Relaxed surfaces of IrLi2O3 (P-1)

Miller indices refer to the conventional cell with roughly a = 5.3 Å, b = 5.0 Å, c = 5.1 Å, alpha = 81.7°, beta = 80.5°, gamma = 122.1°. A slab's termination, or an adsorbate's site, needn't be the most stable one. Unless it was free, the lattice is the bulk crystal's, which may come from another functional.

A (001) slab (8 Ir, 16 Li and 24 O atoms), relaxed in r2SCAN:
48
Lattice="5.2858 0 0 -0.0204 8.3879 0 0 0 23.9466" pbc="T T F"
Li 3.774 0.086 7.579
Li 1.145 4.032 7.577
Li 3.767 5.633 7.615
O 2.777 7.013 8.25
O 0.15 2.784 8.351
O 0.1 5.489 8.44
O 2.773 1.349 8.536
O 2.735 4.283 8.466
O 0.067 0.064 8.562
Ir 1.846 5.722 9.54
Ir 1.844 8.3 9.534
Ir 4.52 1.514 9.584
Li 1.891 2.758 9.561
Ir 4.494 4.076 9.566
Li 4.552 7.017 9.673
O 3.607 0.066 10.641
O 1.021 1.332 10.641
O 0.972 4.269 10.605
O 3.607 5.564 10.607
O 3.585 2.814 10.838
O 0.929 7.003 10.803
Li 2.732 1.42 11.95
Li 0.184 0.012 11.987
Li 0.239 2.803 11.997
Li 2.787 4.211 11.959
Li 0.099 5.606 11.983
Li 2.851 7.005 11.964
O 4.672 1.409 13.109
O 2.021 5.608 13.143
O 1.95 2.891 13.306
O 4.65 4.157 13.306
O 4.629 7.047 13.34
O 1.978 8.342 13.341
Li 3.685 5.594 14.273
Ir 3.763 0.147 14.38
Li 1.079 1.466 14.385
Ir 3.737 2.709 14.363
Ir 1.106 4.311 14.413
Ir 1.105 6.889 14.407
O 0.198 2.874 15.41
O 2.904 4.16 15.384
O 2.851 7.122 15.506
O 0.215 8.328 15.48
O 2.82 1.439 15.596
O 0.174 5.598 15.697
Li 4.469 6.978 16.332
Li 1.826 0.191 16.37
Li 4.483 4.137 16.367

A (001) slab with CO added as an adsorbate (1 C, 16 Ir, 32 Li and 49 O atoms), relaxed in r2SCAN with the first 54 atoms held:
98
Lattice="5.2654 8.3879 0 -5.3062 8.3879 0 0 0 23.9466" pbc="T T F"
Li 1.145 4.032 6.327
Li -1.532 8.474 6.329
Li 3.754 8.474 6.329
Li 1.124 12.42 6.327
Li -1.519 5.633 6.365
Li -1.539 14.021 6.365
O -2.509 7.013 7
O 2.777 7.013 7
O 0.15 2.784 7.101
O 0.13 11.172 7.101
O -2.55 4.283 7.216
O 0.1 5.489 7.19
O -2.571 12.671 7.216
O 0.08 13.877 7.19
O -5.24 8.451 7.312
O 0.046 8.451 7.312
O -2.533 9.737 7.286
O 2.752 9.737 7.286
Ir -0.766 1.514 8.334
Ir -0.792 4.076 8.316
Ir -3.44 5.722 8.29
Ir 1.846 5.722 8.29
Ir -3.441 8.3 8.284
Ir 1.844 8.3 8.284
Ir -0.786 9.902 8.334
Li -3.415 11.145 8.311
Li 1.871 11.145 8.311
Ir -0.813 12.464 8.316
Li -0.734 7.017 8.423
Li -0.755 15.405 8.423
O 0.972 4.269 9.355
O -1.679 5.564 9.357
O -1.699 8.454 9.391
O 3.587 8.454 9.391
O -4.286 9.72 9.391
O 1 9.72 9.391
O 0.952 12.657 9.355
O -1.699 13.952 9.357
O -1.701 2.814 9.588
O -4.357 7.003 9.553
O 0.929 7.003 9.553
O -1.721 11.202 9.588
Li 0.239 2.803 10.747
Li -2.499 4.211 10.709
Li 0.099 5.606 10.733
Li -2.434 7.005 10.714
Li 2.851 7.005 10.714
Li -5.122 8.4 10.737
Li 0.164 8.4 10.737
Li -2.574 9.808 10.7
Li 2.711 9.808 10.7
Li 0.219 11.191 10.747
Li -2.519 12.599 10.709
Li 0.079 13.994 10.733
O -0.754 9.825 11.808
O -0.591 1.388 11.857
O -0.696 4.106 11.918
O -3.261 5.636 11.877
O 1.983 5.579 11.95
O 1.917 11.283 12.003
O -0.686 7.099 12.063
O 1.987 8.34 12.076
O -3.331 8.374 12.1
O -0.662 12.555 12.147
O -0.671 15.407 12.088
O -3.276 11.32 12.232
Li -1.576 5.581 12.999
Li -1.631 13.996 13.011
Ir -1.556 2.698 13.071
Ir 1.063 6.916 13.138
Ir 3.751 8.521 13.122
Ir -1.566 8.552 13.141
Li 1.136 9.838 13.133
Li -4.229 9.875 13.139
Ir -4.166 6.897 13.162
Ir -1.465 11.079 13.198
Ir 1.132 12.714 13.152
Ir 1.039 4.35 13.279
O -2.355 4.147 14.102
O 0.345 11.219 14.148
O 0.116 2.879 14.17
O 2.842 7.091 14.221
O -5.078 8.317 14.24
O 0.204 8.372 14.214
O -0.065 5.675 14.307
O -2.447 7.15 14.267
O 2.831 9.805 14.35
O -2.442 9.828 14.405
O 0.291 13.999 14.507
O -1.845 12.406 14.676
C 2.197 4.381 14.874
Li -0.84 7.06 15.13
Li 1.816 8.55 15.116
Li -0.858 15.301 15.095
Li -0.786 4.172 15.212
Li -3.507 8.61 15.154
Li -0.159 12.434 15.432
O 1.82 4.642 16.01

A (001) slab with CO added as an adsorbate (1 C, 16 Ir, 32 Li and 49 O atoms), relaxed in r2SCAN with the first 54 atoms held:
98
Lattice="5.2654 8.3879 0 -5.3062 8.3879 0 0 0 23.9466" pbc="T T F"
Li 1.145 4.032 6.327
Li -1.532 8.474 6.329
Li 3.754 8.474 6.329
Li 1.124 12.42 6.327
Li -1.519 5.633 6.365
Li -1.539 14.021 6.365
O -2.509 7.013 7
O 2.777 7.013 7
O 0.15 2.784 7.101
O 0.13 11.172 7.101
O -2.55 4.283 7.216
O 0.1 5.489 7.19
O -2.571 12.671 7.216
O 0.08 13.877 7.19
O -5.24 8.451 7.312
O 0.046 8.451 7.312
O -2.533 9.737 7.286
O 2.752 9.737 7.286
Ir -0.766 1.514 8.334
Ir -0.792 4.076 8.316
Ir -3.44 5.722 8.29
Ir 1.846 5.722 8.29
Ir -3.441 8.3 8.284
Ir 1.844 8.3 8.284
Ir -0.786 9.902 8.334
Li -3.415 11.145 8.311
Li 1.871 11.145 8.311
Ir -0.813 12.464 8.316
Li -0.734 7.017 8.423
Li -0.755 15.405 8.423
O 0.972 4.269 9.355
O -1.679 5.564 9.357
O -1.699 8.454 9.391
O 3.587 8.454 9.391
O -4.286 9.72 9.391
O 1 9.72 9.391
O 0.952 12.657 9.355
O -1.699 13.952 9.357
O -1.701 2.814 9.588
O -4.357 7.003 9.553
O 0.929 7.003 9.553
O -1.721 11.202 9.588
Li 0.239 2.803 10.747
Li -2.499 4.211 10.709
Li 0.099 5.606 10.733
Li -2.434 7.005 10.714
Li 2.851 7.005 10.714
Li -5.122 8.4 10.737
Li 0.164 8.4 10.737
Li -2.574 9.808 10.7
Li 2.711 9.808 10.7
Li 0.219 11.191 10.747
Li -2.519 12.599 10.709
Li 0.079 13.994 10.733
O -0.623 1.413 11.856
O -3.278 5.608 11.886
O 2.006 5.597 11.907
O -0.64 9.795 11.865
O -0.633 4.152 12.072
O -0.636 7.053 12.071
O -3.301 8.333 12.055
O 1.961 8.334 12.103
O -3.361 11.283 12.06
O 1.951 11.277 12.068
O -0.655 12.553 12.06
O -0.697 15.444 12.091
Li -4.232 9.797 12.9
Li -1.597 5.604 13
Ir -1.552 2.705 13.133
Ir -1.562 8.521 13.136
Ir 3.739 8.533 13.132
Li 1.043 9.847 13.131
Ir -1.57 11.088 13.115
Li -1.614 13.986 13.052
Ir 1.114 4.313 13.183
Ir -4.175 6.898 13.152
Ir 1.1 6.887 13.171
Ir 1.085 12.705 13.164
O -2.387 4.158 14.139
O -2.403 7.055 14.141
O 0.208 2.85 14.213
O 0.201 8.324 14.233
O -5.063 8.368 14.191
O 0.18 11.262 14.156
O -2.4 12.54 14.157
O 2.86 7.126 14.273
O -2.521 9.807 14.328
O 2.824 9.819 14.383
O 0.151 13.997 14.435
O 0.186 5.604 14.472
Li -0.847 4.208 15.118
Li -0.871 7.001 15.103
Li 1.794 8.57 15.128
Li -4.181 9.772 15.101
Li -0.813 12.535 15.121
Li -0.785 15.407 15.098
C -0.138 2.23 16.801
O -0.818 3.045 17.199

A (001) slab with CO added as an adsorbate (1 C, 16 Ir, 32 Li and 49 O atoms), relaxed in r2SCAN with the first 54 atoms held:
98
Lattice="5.2654 8.3879 0 -5.3062 8.3879 0 0 0 23.9466" pbc="T T F"
Li 1.145 4.032 6.327
Li -1.532 8.474 6.329
Li 3.754 8.474 6.329
Li 1.124 12.42 6.327
Li -1.519 5.633 6.365
Li -1.539 14.021 6.365
O -2.509 7.013 7
O 2.777 7.013 7
O 0.15 2.784 7.101
O 0.13 11.172 7.101
O -2.55 4.283 7.216
O 0.1 5.489 7.19
O -2.571 12.671 7.216
O 0.08 13.877 7.19
O -5.24 8.451 7.312
O 0.046 8.451 7.312
O -2.533 9.737 7.286
O 2.752 9.737 7.286
Ir -0.766 1.514 8.334
Ir -0.792 4.076 8.316
Ir -3.44 5.722 8.29
Ir 1.846 5.722 8.29
Ir -3.441 8.3 8.284
Ir 1.844 8.3 8.284
Ir -0.786 9.902 8.334
Li -3.415 11.145 8.311
Li 1.871 11.145 8.311
Ir -0.813 12.464 8.316
Li -0.734 7.017 8.423
Li -0.755 15.405 8.423
O 0.972 4.269 9.355
O -1.679 5.564 9.357
O -1.699 8.454 9.391
O 3.587 8.454 9.391
O -4.286 9.72 9.391
O 1 9.72 9.391
O 0.952 12.657 9.355
O -1.699 13.952 9.357
O -1.701 2.814 9.588
O -4.357 7.003 9.553
O 0.929 7.003 9.553
O -1.721 11.202 9.588
Li 0.239 2.803 10.747
Li -2.499 4.211 10.709
Li 0.099 5.606 10.733
Li -2.434 7.005 10.714
Li 2.851 7.005 10.714
Li -5.122 8.4 10.737
Li 0.164 8.4 10.737
Li -2.574 9.808 10.7
Li 2.711 9.808 10.7
Li 0.219 11.191 10.747
Li -2.519 12.599 10.709
Li 0.079 13.994 10.733
O -0.619 1.411 11.858
O -3.263 5.608 11.895
O 2.017 5.607 11.894
O -0.634 9.797 11.859
O -0.638 4.157 12.056
O -0.66 7.047 12.091
O -3.309 8.342 12.085
O 1.972 8.342 12.094
O -3.357 11.281 12.053
O 1.932 11.279 12.058
O -0.658 12.547 12.055
O -0.683 15.436 12.086
Li -1.6 5.593 13.028
Li -1.62 13.985 13.028
Ir -1.554 2.71 13.115
Ir -1.548 8.535 13.131
Ir 3.74 8.535 13.129
Li -4.221 9.84 13.111
Li 1.054 9.853 13.134
Ir -1.571 11.097 13.11
Ir 1.106 4.314 13.16
Ir -4.184 6.89 13.155
Ir 1.1 6.888 13.158
Ir 1.084 12.701 13.163
O 0.201 2.862 14.147
O -2.384 4.16 14.134
O -2.404 12.548 14.135
O -5.071 8.33 14.22
O 0.211 8.326 14.232
O 0.175 11.262 14.158
O -2.443 7.127 14.256
O 2.848 7.122 14.255
O -2.494 9.828 14.337
O 0.169 5.593 14.443
O 2.803 9.825 14.352
O 0.151 13.988 14.443
Li -0.823 6.973 15.088
Li 1.801 8.578 15.124
Li -0.823 12.525 15.12
Li -0.836 15.37 15.085
Li -0.821 4.134 15.171
Li -3.503 8.615 15.17
C 0.17 2.582 16.515
O 0.777 1.648 16.74

A (001) slab with CO added as an adsorbate (1 C, 16 Ir, 32 Li and 49 O atoms), relaxed in r2SCAN with the first 54 atoms held:
98
Lattice="5.2654 8.3879 0 -5.3062 8.3879 0 0 0 23.9466" pbc="T T F"
Li 1.145 4.032 6.327
Li -1.532 8.474 6.329
Li 3.754 8.474 6.329
Li 1.124 12.42 6.327
Li -1.519 5.633 6.365
Li -1.539 14.021 6.365
O -2.509 7.013 7
O 2.777 7.013 7
O 0.15 2.784 7.101
O 0.13 11.172 7.101
O -2.55 4.283 7.216
O 0.1 5.489 7.19
O -2.571 12.671 7.216
O 0.08 13.877 7.19
O -5.24 8.451 7.312
O 0.046 8.451 7.312
O -2.533 9.737 7.286
O 2.752 9.737 7.286
Ir -0.766 1.514 8.334
Ir -0.792 4.076 8.316
Ir -3.44 5.722 8.29
Ir 1.846 5.722 8.29
Ir -3.441 8.3 8.284
Ir 1.844 8.3 8.284
Ir -0.786 9.902 8.334
Li -3.415 11.145 8.311
Li 1.871 11.145 8.311
Ir -0.813 12.464 8.316
Li -0.734 7.017 8.423
Li -0.755 15.405 8.423
O 0.972 4.269 9.355
O -1.679 5.564 9.357
O -1.699 8.454 9.391
O 3.587 8.454 9.391
O -4.286 9.72 9.391
O 1 9.72 9.391
O 0.952 12.657 9.355
O -1.699 13.952 9.357
O -1.701 2.814 9.588
O -4.357 7.003 9.553
O 0.929 7.003 9.553
O -1.721 11.202 9.588
Li 0.239 2.803 10.747
Li -2.499 4.211 10.709
Li 0.099 5.606 10.733
Li -2.434 7.005 10.714
Li 2.851 7.005 10.714
Li -5.122 8.4 10.737
Li 0.164 8.4 10.737
Li -2.574 9.808 10.7
Li 2.711 9.808 10.7
Li 0.219 11.191 10.747
Li -2.519 12.599 10.709
Li 0.079 13.994 10.733
O -0.648 1.414 11.915
O -3.301 5.566 11.881
O 2.02 5.644 11.887
O -0.644 9.79 11.871
O -0.631 4.168 12.03
O -3.313 8.312 12.012
O -3.344 11.302 11.995
O -0.644 7.048 12.061
O -0.627 12.554 12.07
O -0.701 15.435 12.079
O 1.959 8.359 12.155
O 1.972 11.245 12.151
Li -4.195 9.802 12.911
Li -1.589 5.568 12.999
Ir 1.115 4.333 13.119
Ir -4.193 6.883 13.123
Ir -1.591 8.514 13.12
Ir -1.586 11.088 13.101
Li -1.609 13.997 13.058
Ir -1.535 2.679 13.224
Ir 1.08 6.89 13.176
Ir 3.731 8.532 13.187
Li 1.002 9.821 13.184
Ir 1.088 12.69 13.198
O 0.296 2.879 14.083
O -2.436 7.038 14.102
O -5.029 8.34 14.133
O -2.417 12.554 14.12
O -2.415 4.131 14.198
O 0.141 8.288 14.238
O 0.141 11.266 14.161
O 2.805 7.157 14.317
O -2.583 9.808 14.285
O 0.146 5.562 14.43
O 0.113 14.011 14.414
Li -0.948 6.917 15.089
Li -0.847 12.537 15.142
Li -0.75 4.015 15.223
Li -4.36 9.824 15.164
C 3.391 10.007 15.173
Li -0.772 15.474 15.154
Li 1.582 8.261 15.365
O 2.212 9.904 15.576
O -0.861 1.64 15.926

A (001) slab (16 Ir, 32 Li and 48 O atoms), relaxed in r2SCAN with the first 54 atoms held:
96
Lattice="5.2654 8.3879 0 -5.3062 8.3879 0 0 0 23.9466" pbc="T T F"
Li 1.145 4.032 6.327
Li -1.532 8.474 6.329
Li 3.754 8.474 6.329
Li 1.124 12.42 6.327
Li -1.519 5.633 6.365
Li -1.539 14.021 6.365
O -2.509 7.013 7
O 2.777 7.013 7
O 0.15 2.784 7.101
O 0.13 11.172 7.101
O -2.55 4.283 7.216
O 0.1 5.489 7.19
O -2.571 12.671 7.216
O 0.08 13.877 7.19
O -5.24 8.451 7.312
O 0.046 8.451 7.312
O -2.533 9.737 7.286
O 2.752 9.737 7.286
Ir -0.766 1.514 8.334
Ir -0.792 4.076 8.316
Ir -3.44 5.722 8.29
Ir 1.846 5.722 8.29
Ir -3.441 8.3 8.284
Ir 1.844 8.3 8.284
Ir -0.786 9.902 8.334
Li -3.415 11.145 8.311
Li 1.871 11.145 8.311
Ir -0.813 12.464 8.316
Li -0.734 7.017 8.423
Li -0.755 15.405 8.423
O 0.972 4.269 9.355
O -1.679 5.564 9.357
O -1.699 8.454 9.391
O 3.587 8.454 9.391
O -4.286 9.72 9.391
O 1 9.72 9.391
O 0.952 12.657 9.355
O -1.699 13.952 9.357
O -1.701 2.814 9.588
O -4.357 7.003 9.553
O 0.929 7.003 9.553
O -1.721 11.202 9.588
Li 0.239 2.803 10.747
Li -2.499 4.211 10.709
Li 0.099 5.606 10.733
Li -2.434 7.005 10.714
Li 2.851 7.005 10.714
Li -5.122 8.4 10.737
Li 0.164 8.4 10.737
Li -2.574 9.808 10.7
Li 2.711 9.808 10.7
Li 0.219 11.191 10.747
Li -2.519 12.599 10.709
Li 0.079 13.994 10.733
O -0.617 1.409 11.857
O -3.267 5.609 11.892
O 2.019 5.609 11.892
O -0.637 9.797 11.858
O -0.638 4.158 12.055
O -0.659 7.047 12.09
O -3.31 8.342 12.091
O 1.976 8.342 12.091
O -3.358 11.28 12.055
O 1.928 11.279 12.055
O -0.659 12.546 12.056
O -0.68 15.435 12.09
Li -1.604 5.595 13.022
Li -1.627 13.983 13.022
Ir -1.551 2.709 13.112
Ir -1.545 8.535 13.13
Ir 3.74 8.536 13.129
Li -4.23 9.854 13.133
Li 1.055 9.854 13.133
Ir -1.572 11.097 13.112
Ir 1.104 4.312 13.163
Ir -4.183 6.889 13.156
Ir 1.102 6.889 13.156
Ir 1.084 12.7 13.163
O -2.383 4.16 14.134
O -2.404 12.548 14.134
O 0.196 2.875 14.159
O -5.073 8.329 14.229
O 0.213 8.329 14.229
O 0.176 11.263 14.16
O -2.437 7.122 14.256
O 2.849 7.122 14.256
O -2.488 9.828 14.345
O 2.798 9.828 14.345
O 0.173 5.599 14.447
O 0.153 13.986 14.447
Li -0.804 4.139 15.117
Li -0.818 6.978 15.082
Li -3.482 8.578 15.119
Li 1.804 8.579 15.119
Li -0.825 12.526 15.116
Li -0.839 15.366 15.081

A (001) slab (16 Ir, 32 Li and 48 O atoms), relaxed in HSE06+D4 with the first 54 atoms held:
96
Lattice="5.2654 8.3879 0 -5.3062 8.3879 0 0 0 23.9466" pbc="T T F"
Li 1.145 4.032 6.327
Li -1.532 8.474 6.329
Li 3.754 8.474 6.329
Li 1.124 12.42 6.327
Li -1.519 5.633 6.365
Li -1.539 14.021 6.365
O -2.509 7.013 7
O 2.777 7.013 7
O 0.15 2.784 7.101
O 0.13 11.172 7.101
O -2.55 4.283 7.216
O 0.1 5.489 7.19
O -2.571 12.671 7.216
O 0.08 13.877 7.19
O -5.24 8.451 7.312
O 0.046 8.451 7.312
O -2.533 9.737 7.286
O 2.752 9.737 7.286
Ir -0.766 1.514 8.334
Ir -0.792 4.076 8.316
Ir -3.44 5.722 8.29
Ir 1.846 5.722 8.29
Ir -3.441 8.3 8.284
Ir 1.844 8.3 8.284
Ir -0.786 9.902 8.334
Li -3.415 11.145 8.311
Li 1.871 11.145 8.311
Ir -0.813 12.464 8.316
Li -0.734 7.017 8.423
Li -0.755 15.405 8.423
O 0.972 4.269 9.355
O -1.679 5.564 9.357
O -1.699 8.454 9.391
O 3.587 8.454 9.391
O -4.286 9.72 9.391
O 1 9.72 9.391
O 0.952 12.657 9.355
O -1.699 13.952 9.357
O -1.701 2.814 9.588
O -4.357 7.003 9.553
O 0.929 7.003 9.553
O -1.721 11.202 9.588
Li 0.239 2.803 10.747
Li -2.499 4.211 10.709
Li 0.099 5.606 10.733
Li -2.434 7.005 10.714
Li 2.851 7.005 10.714
Li -5.122 8.4 10.737
Li 0.164 8.4 10.737
Li -2.574 9.808 10.7
Li 2.711 9.808 10.7
Li 0.219 11.191 10.747
Li -2.519 12.599 10.709
Li 0.079 13.994 10.733
O -0.604 1.413 11.841
O -0.624 9.801 11.841
O -3.256 5.608 11.874
O 2.03 5.608 11.874
O -0.625 4.157 12.034
O -3.347 11.284 12.034
O 1.938 11.284 12.034
O -0.645 12.545 12.034
O -0.645 7.047 12.072
O -3.296 8.34 12.069
O 1.99 8.34 12.069
O -0.666 15.435 12.072
Li -1.59 5.591 12.976
Li -1.611 13.979 12.976
Ir -1.539 2.702 13.069
Ir 1.118 4.322 13.12
Ir -4.168 6.88 13.117
Ir 1.117 6.88 13.117
Ir -1.531 8.544 13.089
Ir 3.755 8.544 13.089
Li -4.217 9.86 13.093
Li 1.068 9.86 13.093
Ir -1.559 11.09 13.069
Ir 1.098 12.71 13.12
O 0.21 2.881 14.103
O -2.365 4.162 14.074
O 0.19 11.269 14.103
O -2.385 12.55 14.074
O -2.424 7.129 14.199
O 2.862 7.129 14.199
O -5.057 8.321 14.173
O 0.229 8.321 14.173
O -2.466 9.83 14.289
O 2.82 9.83 14.289
O 0.2 5.597 14.389
O 0.18 13.985 14.389
Li -0.795 4.139 15.045
Li -0.808 6.97 15.007
Li -3.472 8.587 15.046
Li 1.814 8.587 15.046
Li -0.815 12.527 15.045
Li -0.829 15.358 15.007

A (001) slab with CO added as an adsorbate (1 C, 16 Ir, 32 Li and 49 O atoms), relaxed in HSE06+D4 with the first 54 atoms held:
98
Lattice="5.2654 8.3879 0 -5.3062 8.3879 0 0 0 23.9466" pbc="T T F"
Li 1.145 4.032 6.327
Li -1.532 8.474 6.329
Li 3.754 8.474 6.329
Li 1.124 12.42 6.327
Li -1.519 5.633 6.365
Li -1.539 14.021 6.365
O -2.509 7.013 7
O 2.777 7.013 7
O 0.15 2.784 7.101
O 0.13 11.172 7.101
O -2.55 4.283 7.216
O 0.1 5.489 7.19
O -2.571 12.671 7.216
O 0.08 13.877 7.19
O -5.24 8.451 7.312
O 0.046 8.451 7.312
O -2.533 9.737 7.286
O 2.752 9.737 7.286
Ir -0.766 1.514 8.334
Ir -0.792 4.076 8.316
Ir -3.44 5.722 8.29
Ir 1.846 5.722 8.29
Ir -3.441 8.3 8.284
Ir 1.844 8.3 8.284
Ir -0.786 9.902 8.334
Li -3.415 11.145 8.311
Li 1.871 11.145 8.311
Ir -0.813 12.464 8.316
Li -0.734 7.017 8.423
Li -0.755 15.405 8.423
O 0.972 4.269 9.355
O -1.679 5.564 9.357
O -1.699 8.454 9.391
O 3.587 8.454 9.391
O -4.286 9.72 9.391
O 1 9.72 9.391
O 0.952 12.657 9.355
O -1.699 13.952 9.357
O -1.701 2.814 9.588
O -4.357 7.003 9.553
O 0.929 7.003 9.553
O -1.721 11.202 9.588
Li 0.239 2.803 10.747
Li -2.499 4.211 10.709
Li 0.099 5.606 10.733
Li -2.434 7.005 10.714
Li 2.851 7.005 10.714
Li -5.122 8.4 10.737
Li 0.164 8.4 10.737
Li -2.574 9.808 10.7
Li 2.711 9.808 10.7
Li 0.219 11.191 10.747
Li -2.519 12.599 10.709
Li 0.079 13.994 10.733
O -0.572 1.394 11.844
O -0.735 9.826 11.791
O -0.684 4.106 11.902
O -3.247 5.637 11.86
O 1.998 5.585 11.931
O -0.669 7.1 12.042
O 1.931 11.287 11.981
O 2.002 8.341 12.057
O -3.311 8.374 12.081
O -0.647 12.556 12.12
O -0.653 15.411 12.07
O -3.26 11.332 12.21
Li -1.612 14.002 12.949
Ir -1.544 2.692 13.03
Li -1.561 5.582 12.954
Ir -4.148 6.891 13.125
Ir 1.079 6.91 13.1
Ir 3.768 8.531 13.082
Ir -1.546 8.561 13.102
Li 1.153 9.845 13.089
Li -4.215 9.886 13.09
Ir 1.146 12.722 13.108
Ir 1.046 4.369 13.229
Ir -1.448 11.073 13.156
O -2.341 4.15 14.042
O 0.135 2.897 14.115
O 0.359 11.224 14.09
O 2.855 7.101 14.164
O -2.43 7.159 14.211
O -5.061 8.312 14.185
O 0.221 8.366 14.159
O -0.04 5.677 14.254
O 2.851 9.811 14.293
O -2.41 9.827 14.352
O 0.312 13.994 14.446
O -1.834 12.411 14.598
C 2.225 4.398 14.812
Li 1.83 8.56 15.043
Li -0.846 15.293 15.018
Li -0.804 4.169 15.128
Li -0.827 7.057 15.063
Li -3.496 8.618 15.078
Li -0.16 12.427 15.36
O 1.865 4.669 15.942
